Relaxed structures from a DFT study of Pd on Co's site at the basal ⟨a⟩ edge dislocation in Co (P63/mmc)

They can include metastable forms and reference structures, such as a clean host or a free molecule. Learned potentials proposed many of the starting structures, and made any amorphous part.

The defect in the dipole's cell (Co743Pd, net moment 1233.9 μB), relaxed in RPBE with the first 500 atoms held:
744
Lattice="39.1538 0 0 0.0682 24.4975 2.1788 0 0 8.7151" pbc="T T T"
Co 9.427 5.296 0.511
Co 12.111 5.293 0.528
Co 4.012 5.225 0.642
Co 6.728 5.303 0.561
Co 14.832 5.261 0.603
Co 19.924 0.987 0.742
Co 38.115 0.956 0.746
Co 1.569 1.085 0.725
Co 17.309 1.12 0.718
Co 4.181 1.202 0.7
Co 14.694 1.227 0.691
Co 6.795 1.272 0.68
Co 9.428 1.291 0.673
Co 12.07 1.279 0.676
Co 25.227 4.828 0.71
Co 27.77 4.785 0.712
Co 30.311 4.782 0.713
Co 32.853 4.818 0.712
Co 22.678 4.904 0.705
Co 35.397 4.888 0.71
Co 20.113 5.01 0.694
Co 37.952 4.985 0.704
Co 1.378 5.101 0.686
Co 17.511 5.135 0.667
Co 27.724 0.73 0.791
Co 30.327 0.726 0.792
Co 25.126 0.775 0.777
Co 32.924 0.762 0.779
Co 35.516 0.841 0.763
Co 22.529 0.862 0.76
Co 5.88 9.446 0.857
Co 10.704 9.447 0.927
Co 8.297 9.457 0.914
Co 13.114 9.45 0.887
Co 8.098 3.301 1.234
Co 10.758 3.294 1.22
Co 2.815 3.167 1.345
Co 16.056 3.208 1.316
Co 5.452 3.277 1.287
Co 13.414 3.287 1.257
Co 29.032 2.748 1.447
Co 23.881 2.838 1.432
Co 26.457 2.773 1.443
Co 31.605 2.765 1.446
Co 34.178 2.823 1.438
Co 21.295 2.939 1.408
Co 36.756 2.914 1.421
Co 0.197 3.033 1.391
Co 18.688 3.068 1.37
Co 31.555 6.834 1.409
Co 34.058 6.886 1.416
Co 36.555 6.968 1.428
Co 39.034 7.077 1.449
Co 36.426 11.074 1.426
Co 36.335 15.195 1.408
Co 19.091 7.109 1.463
Co 2.326 7.209 1.496
Co 16.668 7.256 1.538
Co 38.873 11.199 1.466
Co 2.159 11.333 1.507
Co 38.774 15.333 1.453
Co 2.073 15.455 1.482
Co 4.541 15.55 1.504
Co 7.018 15.61 1.521
Co 9.498 15.634 1.53
Co 11.977 15.621 1.527
Co 14.454 15.571 1.511
Co 4.726 7.351 1.606
Co 4.603 11.448 1.552
Co 7.053 11.51 1.598
Co 9.497 11.519 1.625
Co 11.937 11.513 1.614
Co 14.385 11.471 1.573
Co 7.105 7.394 1.748
Co 14.284 7.38 1.679
Co 9.499 7.357 1.81
Co 11.901 7.366 1.789
Co 8.084 5.301 2.708
Co 10.768 5.293 2.689
Co 13.466 5.29 2.739
Co 2.685 5.163 2.847
Co 16.184 5.202 2.819
Co 5.364 5.279 2.782
Co 34.017 8.931 2.846
Co 36.408 13.135 2.837
Co 36.248 17.255 2.838
Co 23.828 0.813 2.948
Co 21.228 0.921 2.93
Co 36.815 0.895 2.934
Co 0.264 1.021 2.915
Co 2.875 1.147 2.892
Co 18.617 1.054 2.909
Co 5.487 1.244 2.867
Co 16.001 1.18 2.883
Co 8.109 1.286 2.854
Co 10.75 1.288 2.852
Co 13.384 1.26 2.861
Co 26.499 4.802 2.89
Co 29.041 4.779 2.891
Co 31.582 4.795 2.891
Co 34.124 4.849 2.89
Co 23.953 4.862 2.887
Co 36.673 4.933 2.886
Co 0.084 5.042 2.875
Co 21.398 4.954 2.88
Co 18.818 5.07 2.862
Co 36.488 9.019 2.867
Co 38.945 9.135 2.894
Co 2.234 9.27 2.934
Co 38.848 13.268 2.879
Co 2.138 13.397 2.919
Co 38.682 17.392 2.898
Co 2 17.507 2.923
Co 4.494 17.596 2.936
Co 14.507 17.618 2.94
Co 6.996 17.656 2.944
Co 9.501 17.681 2.947
Co 12.005 17.668 2.946
Co 1.774 21.559 2.94
Co 17.234 21.588 2.938
Co 4.356 21.657 2.92
Co 6.929 21.723 2.91
Co 12.077 21.736 2.91
Co 14.652 21.68 2.919
Co 9.502 21.751 2.907
Co 26.424 0.747 2.964
Co 29.026 0.724 2.973
Co 31.626 0.739 2.966
Co 34.22 0.796 2.95
Co 16.754 9.315 2.956
Co 4.665 9.403 2.997
Co 14.325 9.43 3.032
Co 4.591 13.5 2.958
Co 14.402 13.522 2.971
Co 7.047 13.562 2.987
Co 9.499 13.581 2.998
Co 11.949 13.57 2.994
Co 35.703 21.3 3.024
Co 38.328 21.434 2.974
Co 9.501 9.449 3.107
Co 7.091 9.462 3.068
Co 11.908 9.45 3.091
Co 6.774 3.299 3.437
Co 9.428 3.297 3.399
Co 12.088 3.293 3.412
Co 1.503 3.099 3.549
Co 17.375 3.14 3.523
Co 4.133 3.23 3.496
Co 14.736 3.26 3.465
Co 25.169 2.801 3.617
Co 27.744 2.755 3.625
Co 30.319 2.752 3.626
Co 32.892 2.789 3.622
Co 22.59 2.884 3.6
Co 35.466 2.864 3.609
Co 19.995 3.001 3.57
Co 38.051 2.971 3.586
Co 32.807 6.855 3.591
Co 35.308 6.923 3.6
Co 37.798 7.02 3.615
Co 1.109 7.141 3.646
Co 35.2 11.022 3.585
Co 37.65 11.134 3.625
Co 37.553 15.265 3.612
Co 0.845 15.397 3.647
Co 3.142 19.59 3.646
Co 15.861 19.616 3.647
Co 5.689 19.667 3.643
Co 8.231 19.712 3.642
Co 10.772 19.718 3.642
Co 13.314 19.685 3.644
Co 36.955 23.383 3.635
Co 0.411 23.512 3.613
Co 18.601 23.545 3.607
Co 3.012 23.633 3.595
Co 5.606 23.722 3.579
Co 13.402 23.739 3.573
Co 15.998 23.662 3.589
Co 8.2 23.768 3.565
Co 10.802 23.773 3.561
Co 17.873 7.18 3.671
Co 3.531 7.281 3.721
Co 0.939 11.266 3.665
Co 3.38 11.396 3.708
Co 15.61 11.429 3.727
Co 3.305 15.506 3.672
Co 5.779 15.585 3.692
Co 8.258 15.627 3.706
Co 10.738 15.632 3.709
Co 13.216 15.601 3.699
Co 37.147 19.369 3.677
Co 0.583 19.487 3.654
Co 31.726 23.219 3.678
Co 34.343 23.275 3.661
Co 15.473 7.331 3.782
Co 5.828 11.487 3.755
Co 8.277 11.519 3.794
Co 10.717 11.517 3.803
Co 13.16 11.499 3.775
Co 5.916 7.396 3.861
Co 13.095 7.382 3.925
Co 8.299 7.373 3.97
Co 10.701 7.354 3.988
Co 6.728 5.302 4.919
Co 9.427 5.296 4.868
Co 12.111 5.294 4.886
Co 14.694 1.227 5.049
Co 6.795 1.272 5.037
Co 9.428 1.291 5.031
Co 12.07 1.279 5.034
Co 1.378 5.101 5.043
Co 17.511 5.135 5.024
Co 4.011 5.226 4.999
Co 14.831 5.261 4.96
Co 35.254 8.971 5.035
Co 37.628 13.2 5.037
Co 27.724 0.73 5.149
Co 25.126 0.775 5.135
Co 32.924 0.762 5.137
Co 35.516 0.841 5.121
Co 22.529 0.862 5.118
Co 19.924 0.987 5.099
Co 38.115 0.956 5.104
Co 1.569 1.085 5.083
Co 17.309 1.12 5.075
Co 4.181 1.202 5.058
Co 25.227 4.828 5.067
Co 27.77 4.785 5.07
Co 30.311 4.782 5.07
Co 32.853 4.818 5.07
Co 22.678 4.904 5.063
Co 35.397 4.888 5.068
Co 20.113 5.01 5.052
Co 37.952 4.985 5.061
Co 37.719 9.074 5.058
Co 1.014 9.201 5.09
Co 3.45 9.34 5.14
Co 0.915 13.334 5.078
Co 3.363 13.453 5.117
Co 37.459 17.326 5.054
Co 0.76 17.452 5.092
Co 3.245 17.555 5.109
Co 5.744 17.63 5.119
Co 13.257 17.647 5.123
Co 8.248 17.673 5.125
Co 10.753 17.679 5.126
Co 0.477 21.499 5.134
Co 3.067 21.612 5.108
Co 15.941 21.639 5.106
Co 5.642 21.695 5.093
Co 8.215 21.742 5.087
Co 10.789 21.749 5.087
Co 13.364 21.713 5.092
Co 30.327 0.726 5.15
Co 5.88 9.446 5.214
Co 15.539 9.382 5.171
Co 13.114 9.45 5.245
Co 5.819 13.536 5.153
Co 8.274 13.576 5.174
Co 10.724 13.579 5.176
Co 13.175 13.552 5.164
Co 34.384 21.243 5.232
Co 37.018 21.367 5.176
Co 10.704 9.447 5.285
Co 8.297 9.457 5.272
Co 5.452 3.278 5.645
Co 8.099 3.301 5.591
Co 10.759 3.294 5.577
Co 13.414 3.287 5.615
Co 0.197 3.033 5.748
Co 18.688 3.068 5.727
Co 2.815 3.167 5.703
Co 16.056 3.208 5.674
Co 6.902 23.75 5.75
Co 9.5 23.775 5.739
Co 12.103 23.761 5.744
Co 29.031 2.748 5.805
Co 23.881 2.838 5.789
Co 26.457 2.773 5.801
Co 31.605 2.765 5.803
Co 34.178 2.823 5.795
Co 21.295 2.939 5.766
Co 36.756 2.914 5.778
Co 31.555 6.834 5.767
Co 34.058 6.886 5.774
Co 36.555 6.968 5.786
Co 19.091 7.109 5.82
Co 39.034 7.077 5.806
Co 36.426 11.074 5.784
Co 38.873 11.199 5.823
Co 36.335 15.195 5.766
Co 38.774 15.333 5.81
Co 2.073 15.455 5.839
Co 38.447 19.429 5.842
Co 1.865 19.542 5.828
Co 4.416 19.633 5.823
Co 6.96 19.694 5.821
Co 9.501 19.72 5.82
Co 12.043 19.706 5.822
Co 14.587 19.655 5.824
Co 33.036 23.24 5.85
Co 35.649 23.324 5.827
Co 38.261 23.447 5.803
Co 19.906 23.478 5.797
Co 1.712 23.575 5.783
Co 17.298 23.608 5.777
Co 4.309 23.683 5.766
Co 14.7 23.706 5.76
Co 2.326 7.209 5.854
Co 16.668 7.256 5.895
Co 2.159 11.333 5.865
Co 4.603 11.448 5.91
Co 14.385 11.471 5.93
Co 4.541 15.55 5.861
Co 7.018 15.61 5.879
Co 9.498 15.634 5.888
Co 11.977 15.621 5.884
Co 14.454 15.571 5.869
Co 35.831 19.305 5.878
Co 4.726 7.352 5.964
Co 14.284 7.38 6.036
Co 7.053 11.51 5.956
Co 9.497 11.519 5.982
Co 11.937 11.513 5.972
Co 7.105 7.393 6.106
Co 11.901 7.366 6.147
Co 9.498 7.357 6.167
Co 10.768 5.293 7.047
Co 5.364 5.28 7.14
Co 8.084 5.301 7.065
Co 13.467 5.29 7.097
Co 2.875 1.147 7.249
Co 5.487 1.244 7.225
Co 16.001 1.18 7.24
Co 8.109 1.286 7.211
Co 10.75 1.288 7.21
Co 13.385 1.26 7.218
Co 26.499 4.802 7.247
Co 29.041 4.779 7.249
Co 31.582 4.795 7.249
Co 34.124 4.849 7.248
Co 23.953 4.862 7.244
Co 36.673 4.933 7.244
Co 0.084 5.042 7.233
Co 21.398 4.954 7.237
Co 18.818 5.07 7.22
Co 2.685 5.163 7.205
Co 16.184 5.202 7.176
Co 34.017 8.931 7.204
Co 36.488 9.019 7.225
Co 36.408 13.135 7.194
Co 38.848 13.268 7.237
Co 36.248 17.255 7.195
Co 26.424 0.747 7.322
Co 29.026 0.724 7.33
Co 31.626 0.739 7.323
Co 23.828 0.813 7.305
Co 34.22 0.796 7.308
Co 21.228 0.921 7.288
Co 36.815 0.895 7.292
Co 0.264 1.021 7.273
Co 18.617 1.054 7.266
Co 38.945 9.135 7.252
Co 2.234 9.27 7.291
Co 16.754 9.314 7.314
Co 2.138 13.397 7.276
Co 4.591 13.5 7.315
Co 14.402 13.522 7.328
Co 7.047 13.562 7.345
Co 38.682 17.392 7.256
Co 2 17.507 7.28
Co 4.494 17.596 7.293
Co 14.507 17.618 7.297
Co 6.996 17.656 7.302
Co 9.501 17.681 7.305
Co 12.005 17.668 7.304
Co 38.328 21.434 7.332
Co 1.774 21.558 7.298
Co 17.234 21.588 7.296
Co 4.356 21.658 7.278
Co 6.929 21.723 7.268
Co 12.077 21.736 7.267
Co 14.652 21.68 7.276
Co 9.502 21.751 7.265
Co 4.665 9.403 7.354
Co 14.325 9.43 7.389
Co 7.091 9.461 7.426
Co 11.908 9.45 7.449
Co 9.499 13.581 7.356
Co 11.949 13.57 7.351
Co 35.703 21.3 7.382
Co 9.501 9.449 7.464
Co 6.773 3.299 7.794
Co 9.428 3.296 7.756
Co 12.088 3.293 7.769
Co 14.736 3.26 7.823
Co 19.995 3.001 7.927
Co 38.051 2.971 7.944
Co 1.503 3.099 7.906
Co 17.375 3.14 7.881
Co 4.133 3.23 7.853
Co 32.807 6.855 7.948
Co 35.2 11.022 7.943
Co 5.605 23.722 7.937
Co 13.402 23.739 7.93
Co 15.998 23.662 7.947
Co 8.2 23.768 7.922
Co 10.802 23.773 7.919
Co 25.169 2.801 7.975
Co 27.744 2.755 7.982
Co 30.319 2.752 7.983
Co 32.892 2.789 7.979
Co 22.59 2.884 7.958
Co 35.466 2.864 7.967
Co 35.308 6.923 7.958
Co 37.798 7.02 7.973
Co 1.109 7.141 8.003
Co 17.873 7.18 8.028
Co 37.65 11.134 7.982
Co 0.939 11.266 8.022
Co 37.553 15.265 7.969
Co 0.845 15.397 8.005
Co 3.305 15.506 8.03
Co 5.779 15.585 8.049
Co 37.147 19.368 8.035
Co 0.583 19.487 8.012
Co 3.142 19.59 8.003
Co 15.861 19.616 8.005
Co 5.689 19.667 8
Co 8.231 19.712 7.999
Co 10.772 19.718 8
Co 13.314 19.685 8.001
Co 31.726 23.219 8.035
Co 34.343 23.275 8.018
Co 36.955 23.383 7.993
Co 0.411 23.512 7.971
Co 18.601 23.545 7.965
Co 3.012 23.633 7.953
Co 3.531 7.281 8.078
Co 15.473 7.33 8.139
Co 3.38 11.396 8.066
Co 15.61 11.429 8.085
Co 5.828 11.487 8.112
Co 13.16 11.5 8.132
Co 8.258 15.627 8.063
Co 10.738 15.632 8.067
Co 13.216 15.601 8.056
Co 5.916 7.397 8.218
Co 8.276 11.519 8.152
Co 10.717 11.517 8.16
Co 8.298 7.372 8.327
Co 10.701 7.354 8.346
Co 13.095 7.382 8.282
Co 35.254 8.971 9.392
Co 37.719 9.074 9.416
Co 1.014 9.201 9.448
Co 37.628 13.2 9.395
Co 0.915 13.334 9.435
Co 37.459 17.326 9.411
Co 0.76 17.452 9.449
Co 5.642 21.695 9.45
Co 8.215 21.742 9.444
Co 10.789 21.749 9.444
Co 13.364 21.713 9.449
Co 3.45 9.34 9.498
Co 15.539 9.382 9.529
Co 3.363 13.453 9.475
Co 5.819 13.536 9.511
Co 8.274 13.576 9.531
Co 10.724 13.579 9.534
Co 13.175 13.551 9.521
Co 3.245 17.555 9.466
Co 5.744 17.63 9.477
Co 13.257 17.647 9.48
Co 8.248 17.673 9.482
Co 10.753 17.679 9.484
Co 37.018 21.367 9.533
Co 0.477 21.499 9.492
Co 3.066 21.612 9.465
Co 15.941 21.639 9.463
Co 34.384 21.243 9.589
Co 1.712 23.575 10.14
Co 17.298 23.608 10.134
Co 4.309 23.683 10.124
Co 6.902 23.75 10.108
Co 14.7 23.706 10.117
Co 9.5 23.776 10.097
Co 12.103 23.761 10.102
Co 35.831 19.305 10.236
Co 38.447 19.429 10.2
Co 1.865 19.542 10.185
Co 4.416 19.632 10.18
Co 6.96 19.694 10.178
Co 9.501 19.72 10.178
Co 12.043 19.706 10.179
Co 14.587 19.655 10.181
Co 33.036 23.24 10.207
Co 35.649 23.324 10.184
Co 38.261 23.447 10.16
Co 19.906 23.478 10.154
Co 26.546 6.838 1.409
Co 29.051 6.817 1.407
Co 24.045 6.896 1.416
Co 21.555 6.988 1.431
Co 26.616 10.931 1.361
Co 29.068 10.912 1.356
Co 31.518 10.927 1.363
Co 24.161 10.991 1.389
Co 33.973 10.979 1.388
Co 21.709 11.092 1.433
Co 21.795 15.218 1.407
Co 19.268 11.23 1.478
Co 16.83 11.37 1.524
Co 19.365 15.363 1.456
Co 16.917 15.484 1.487
Co 29.088 17.15 2.538
Co 31.484 17.117 2.578
Co 26.695 17.179 2.57
Co 26.65 12.947 2.741
Co 29.085 12.971 2.729
Co 31.521 12.979 2.746
Co 33.861 17.12 2.707
Co 24.272 17.198 2.697
Co 24.102 8.939 2.848
Co 26.583 8.881 2.831
Co 29.061 8.861 2.824
Co 31.54 8.878 2.83
Co 24.158 13.003 2.785
Co 33.967 13.028 2.789
Co 21.724 13.152 2.84
Co 21.89 17.282 2.839
Co 21.637 9.037 2.871
Co 19.188 9.166 2.904
Co 19.289 13.297 2.885
Co 16.85 13.428 2.929
Co 19.462 17.422 2.898
Co 16.995 17.535 2.925
Co 22.457 21.328 3.025
Co 19.833 21.465 2.973
Co 25.099 21.234 3.086
Co 27.759 21.215 3.13
Co 30.414 21.2 3.129
Co 33.064 21.208 3.082
Co 27.943 15.045 3.418
Co 30.307 15.046 3.43
Co 27.846 10.919 3.54
Co 30.294 10.915 3.537
Co 32.707 15.041 3.48
Pd 25.46 15.072 3.487
Co 27.799 6.822 3.587
Co 30.303 6.819 3.587
Co 22.798 6.938 3.602
Co 25.295 6.865 3.591
Co 20.318 7.044 3.623
Co 25.389 10.939 3.558
Co 32.746 10.947 3.552
Co 22.931 11.036 3.594
Co 20.486 11.159 3.634
Co 35.125 15.126 3.555
Co 22.963 15.151 3.554
Co 20.57 15.293 3.616
Co 21.212 23.412 3.631
Co 18.049 11.302 3.68
Co 18.138 15.428 3.653
Co 15.686 15.532 3.679
Co 34.491 19.245 3.731
Co 23.664 19.279 3.747
Co 21.007 19.399 3.68
Co 18.419 19.518 3.657
Co 26.45 23.232 3.675
Co 29.091 23.212 3.683
Co 23.827 23.299 3.657
Co 26.396 19.238 3.811
Co 29.076 19.203 3.848
Co 31.768 19.196 3.811
Co 27.87 17.126 4.728
Co 30.279 17.135 4.727
Co 32.669 17.101 4.812
Co 27.854 12.986 4.917
Co 30.295 12.977 4.912
Co 32.741 12.997 4.945
Co 25.484 17.203 4.856
Co 25.341 8.906 5.021
Co 27.82 8.865 5.006
Co 30.299 8.866 5.005
Co 32.779 8.9 5.016
Co 22.869 8.982 5.039
Co 25.404 12.971 4.978
Co 22.953 13.098 5
Co 35.188 13.075 4.992
Co 20.512 13.225 5.041
Co 23.102 17.195 4.965
Co 35.049 17.182 4.959
Co 20.411 9.099 5.065
Co 17.969 9.24 5.106
Co 18.072 13.366 5.086
Co 15.627 13.48 5.13
Co 20.688 17.353 5.052
Co 18.235 17.482 5.094
Co 15.753 17.581 5.112
Co 18.531 21.53 5.133
Co 23.776 21.277 5.234
Co 21.143 21.395 5.176
Co 26.427 21.217 5.296
Co 29.083 21.203 5.316
Co 31.742 21.197 5.288
Co 29.088 15.05 5.605
Co 31.492 15.038 5.628
Co 26.619 10.933 5.727
Co 29.067 10.916 5.714
Co 31.518 10.928 5.721
Co 33.973 10.979 5.746
Co 26.682 15.045 5.688
Co 24.226 15.092 5.743
Co 33.909 15.071 5.695
Co 26.547 6.838 5.767
Co 29.051 6.816 5.765
Co 24.045 6.896 5.775
Co 21.555 6.987 5.789
Co 24.157 10.99 5.754
Co 21.709 11.096 5.79
Co 19.268 11.231 5.835
Co 21.797 15.218 5.768
Co 19.366 15.363 5.815
Co 16.917 15.484 5.846
Co 19.709 19.459 5.845
Co 17.138 19.571 5.83
Co 25.137 23.258 5.848
Co 22.518 23.352 5.823
Co 16.83 11.37 5.882
Co 22.325 19.33 5.88
Co 27.77 23.217 5.858
Co 30.41 23.209 5.859
Co 27.735 19.2 6.015
Co 30.42 19.2 6.013
Co 33.13 19.204 5.951
Co 25.012 19.257 5.97
Co 29.079 17.145 6.897
Co 31.479 17.117 6.934
Co 26.679 17.125 6.959
Co 26.633 12.987 7.119
Co 29.075 12.978 7.086
Co 31.517 12.981 7.103
Co 33.965 13.029 7.147
Co 33.859 17.12 7.064
Co 24.293 17.151 7.082
Co 24.104 8.941 7.208
Co 26.58 8.883 7.191
Co 29.06 8.863 7.181
Co 31.539 8.879 7.187
Co 21.638 9.038 7.229
Co 24.177 13.041 7.162
Co 21.731 13.156 7.197
Co 19.293 13.298 7.242
Co 21.899 17.28 7.19
Co 19.188 9.167 7.262
Co 16.851 13.428 7.287
Co 19.467 17.421 7.256
Co 16.997 17.535 7.283
Co 19.834 21.464 7.331
Co 33.065 21.208 7.44
Co 22.459 21.326 7.382
Co 25.103 21.236 7.452
Co 27.755 21.206 7.487
Co 30.416 21.201 7.484
Co 30.289 15.046 7.785
Co 32.698 15.042 7.836
Co 25.456 15.057 7.848
Co 27.887 15.051 7.797
Co 27.799 6.822 7.944
Co 30.303 6.82 7.944
Co 25.295 6.863 7.948
Co 27.843 10.919 7.896
Co 30.292 10.918 7.894
Co 32.745 10.948 7.91
Co 22.933 11.037 7.949
Co 25.388 10.956 7.915
Co 23.014 15.149 7.909
Co 35.123 15.126 7.912
Co 22.798 6.938 7.959
Co 20.318 7.044 7.98
Co 20.488 11.161 7.991
Co 18.05 11.302 8.037
Co 20.587 15.292 7.971
Co 18.145 15.427 8.01
Co 15.687 15.532 8.037
Co 21.012 19.396 8.039
Co 18.42 19.518 8.014
Co 26.453 23.232 8.032
Co 29.09 23.21 8.038
Co 23.826 23.298 8.015
Co 21.212 23.411 7.988
Co 34.491 19.244 8.089
Co 23.663 19.273 8.097
Co 26.393 19.211 8.175
Co 29.084 19.207 8.2
Co 31.77 19.196 8.167
Co 30.287 17.137 9.084
Co 27.883 17.15 9.09
Co 25.487 17.117 9.18
Co 32.673 17.101 9.169
Co 25.407 13.012 9.309
Co 27.86 12.978 9.272
Co 30.298 12.976 9.269
Co 32.742 12.997 9.301
Co 35.189 13.075 9.349
Co 23.095 17.206 9.312
Co 35.051 17.182 9.317
Co 25.341 8.904 9.376
Co 27.821 8.866 9.362
Co 30.3 8.866 9.361
Co 32.779 8.9 9.373
Co 22.868 8.984 9.396
Co 20.41 9.099 9.422
Co 22.949 13.091 9.352
Co 20.51 13.225 9.399
Co 18.072 13.366 9.443
Co 20.686 17.354 9.41
Co 17.969 9.239 9.463
Co 15.626 13.48 9.488
Co 18.234 17.482 9.45
Co 15.753 17.58 9.469
Co 21.144 21.393 9.534
Co 18.531 21.53 9.49
Co 26.429 21.218 9.649
Co 31.743 21.198 9.645
Co 23.777 21.27 9.594
Co 29.091 21.211 9.669
Co 31.495 15.038 9.985
Co 24.212 15.096 10.015
Co 26.699 15.055 9.957
Co 29.097 15.053 9.956
Co 33.911 15.071 10.051
Co 22.331 19.331 10.244
Co 19.71 19.46 10.202
Co 17.138 19.571 10.187
Co 27.77 23.218 10.216
Co 30.412 23.211 10.218
Co 22.519 23.35 10.18
Co 25.137 23.258 10.203
Co 25.038 19.238 10.305
Co 33.129 19.204 10.31
Co 27.75 19.224 10.367
Co 30.423 19.203 10.372
